Relaxed surfaces of ZrSi (Pnma)

Miller indices refer to the conventional cell with roughly a = 7.0 Å, b = 3.8 Å, c = 5.3 Å. A slab's termination, or an adsorbate's site, needn't be the most stable one. Unless it was free, the lattice is the bulk crystal's, which may come from another functional.

A (001) slab (8 Si and 8 Zr atoms), relaxed in r2SCAN:
16
Lattice="3.7937 0 0 0 7.0063 0 0 0 24.3046" pbc="T T F"
Zr 2.845 4.919 7.636
Si 0.948 6.732 7.593
Si 0.948 3.237 8.674
Zr 2.845 1.202 8.83
Si 2.845 3.789 10.224
Zr 0.948 5.74 10.207
Si 2.845 0.293 11.42
Zr 0.948 2.258 11.445
Zr 2.845 4.749 12.86
Si 0.948 6.713 12.884
Zr 2.845 1.267 14.097
Si 0.948 3.217 14.081
Zr 0.948 5.804 15.475
Si 2.845 3.769 15.63
Si 2.845 0.274 16.711
Zr 0.948 2.088 16.669

A (001) slab with H added as an adsorbate (1 H, 16 Si and 16 Zr atoms), relaxed in r2SCAN with the first 16 atoms held:
33
Lattice="-7.5873 0 0 -3.7937 -7.0063 0 0 0 24.3046" pbc="T T F"
Si -6.639 -0.274 6.343
Si -2.845 -0.274 6.343
Zr -8.536 -2.088 6.386
Zr -4.742 -2.088 6.386
Si -6.639 -3.769 7.424
Si -2.845 -3.769 7.424
Zr -8.536 -5.804 7.58
Zr -4.742 -5.804 7.58
Si -8.536 -3.217 8.974
Si -4.742 -3.217 8.974
Zr -6.639 -1.267 8.957
Zr -2.845 -1.267 8.957
Si -8.536 -6.713 10.17
Si -4.742 -6.713 10.17
Zr -6.639 -4.749 10.195
Zr -2.845 -4.749 10.195
Zr -8.536 -2.256 11.614
Zr -4.742 -2.259 11.584
Si -6.639 -0.288 11.643
Si -2.845 -0.288 11.643
Zr -4.742 -5.72 12.849
Si -6.653 -3.789 12.839
Si -2.831 -3.789 12.839
Zr -8.536 -5.753 12.874
Zr -6.601 -1.196 14.233
Zr -2.883 -1.196 14.233
Si -4.742 -3.204 14.266
Si -8.536 -3.247 14.431
Si -4.742 -6.818 15.36
Si -8.536 -6.664 15.5
Zr -6.519 -4.879 15.498
Zr -2.966 -4.879 15.498
H -4.742 -4.548 16.567

A (001) slab with H added as an adsorbate (1 H, 16 Si and 16 Zr atoms), relaxed in r2SCAN with the first 16 atoms held:
33
Lattice="-7.5873 0 0 -3.7937 -7.0063 0 0 0 24.3046" pbc="T T F"
Si -6.639 -0.274 6.343
Si -2.845 -0.274 6.343
Zr -8.536 -2.088 6.386
Zr -4.742 -2.088 6.386
Si -6.639 -3.769 7.424
Si -2.845 -3.769 7.424
Zr -8.536 -5.804 7.58
Zr -4.742 -5.804 7.58
Si -8.536 -3.217 8.974
Si -4.742 -3.217 8.974
Zr -6.639 -1.267 8.957
Zr -2.845 -1.267 8.957
Si -8.536 -6.713 10.17
Si -4.742 -6.713 10.17
Zr -6.639 -4.749 10.195
Zr -2.845 -4.749 10.195
Zr -8.536 -2.255 11.599
Zr -4.742 -2.251 11.614
Si -6.638 -0.287 11.64
Si -2.846 -0.287 11.64
Si -6.63 -3.785 12.826
Si -2.854 -3.785 12.826
Zr -8.536 -5.725 12.854
Zr -4.742 -5.744 12.863
Zr -6.667 -1.208 14.228
Zr -2.817 -1.208 14.228
Si -8.535 -3.234 14.335
Si -4.742 -3.245 14.406
Si -8.536 -6.813 15.374
Zr -6.676 -4.917 15.437
Zr -2.809 -4.916 15.437
Si -4.742 -6.711 15.478
H -8.537 -5.371 16.442

A (001) slab with H added as an adsorbate (1 H, 16 Si and 16 Zr atoms), relaxed in r2SCAN with the first 16 atoms held:
33
Lattice="-7.5873 0 0 -3.7937 -7.0063 0 0 0 24.3046" pbc="T T F"
Si -6.639 -0.274 6.343
Si -2.845 -0.274 6.343
Zr -8.536 -2.088 6.386
Zr -4.742 -2.088 6.386
Si -6.639 -3.769 7.424
Si -2.845 -3.769 7.424
Zr -8.536 -5.804 7.58
Zr -4.742 -5.804 7.58
Si -8.536 -3.217 8.974
Si -4.742 -3.217 8.974
Zr -6.639 -1.267 8.957
Zr -2.845 -1.267 8.957
Si -8.536 -6.713 10.17
Si -4.742 -6.713 10.17
Zr -6.639 -4.749 10.195
Zr -2.845 -4.749 10.195
Zr -8.532 -2.252 11.588
Zr -4.745 -2.252 11.588
Si -6.639 -0.283 11.638
Si -2.845 -0.312 11.698
Zr -8.533 -5.736 12.845
Zr -4.745 -5.736 12.845
Si -6.639 -3.791 12.787
Si -2.845 -3.77 12.848
Zr -6.639 -1.159 14.226
Si -8.467 -3.224 14.304
Si -4.81 -3.224 14.304
Zr -2.845 -1.297 14.436
Zr -6.639 -4.922 15.397
Si -8.58 -6.674 15.494
Si -4.698 -6.674 15.494
Zr -2.845 -4.707 15.464
H -2.845 -2.699 16.053
